Relaxed surfaces of CuAlSnS4 (I-4)

Miller indices refer to the conventional cell with roughly a = 5.5 Å, c = 10.1 Å. A slab's termination, or an adsorbate's site, needn't be the most stable one. Unless it was free, the lattice is the bulk crystal's, which may come from another functional.

A (001) slab (6 Al, 6 Cu, 24 S and 6 Sn atoms), relaxed in r2SCAN with the first 16 atoms held:
42
Lattice="5.3372 0 0 0 10.6745 0 0 0 30.3028" pbc="T T F"
Sn 0 2.669 12.481
Sn 0 8.006 12.481
S 1.429 1.28 13.858
S 3.908 4.057 13.858
S 1.429 6.617 13.858
S 3.908 9.394 13.858
Cu 0 0 15.151
Al 2.669 2.669 15.151
Cu 0 5.337 15.151
Al 2.669 8.006 15.151
S 4.057 1.429 16.445
S 1.28 3.908 16.445
S 4.057 6.766 16.445
S 1.28 9.245 16.445
Sn 2.669 0 17.822
Sn 2.669 5.337 17.822
Sn 2.064 9.718 7.348
S 1.395 1.207 8.474
S 3.424 4.588 8.491
S 1.852 6.115 8.502
S 4.266 9.216 8.475
Cu 2.69 2.752 9.698
Al 5.296 5.342 9.747
Cu 2.689 7.975 9.679
Al 0.002 0.046 9.789
S 3.928 1.311 11.035
S 1.292 4.059 11.043
S 1.403 9.382 11.048
S 3.987 6.608 11.093
S 1.281 1.443 19.111
S 4.02 3.866 19.113
S 1.294 6.572 19.409
S 4.081 9.404 19.36
Al 0.065 0.185 20.535
Cu 2.646 2.654 20.542
Al 5.224 5.132 20.512
Cu 2.664 8.088 20.734
S 4.506 1.93 21.787
S 0.776 3.391 21.776
S 4.15 6.63 21.819
S 1.436 9.668 21.89
Sn 0.961 7.457 22.929
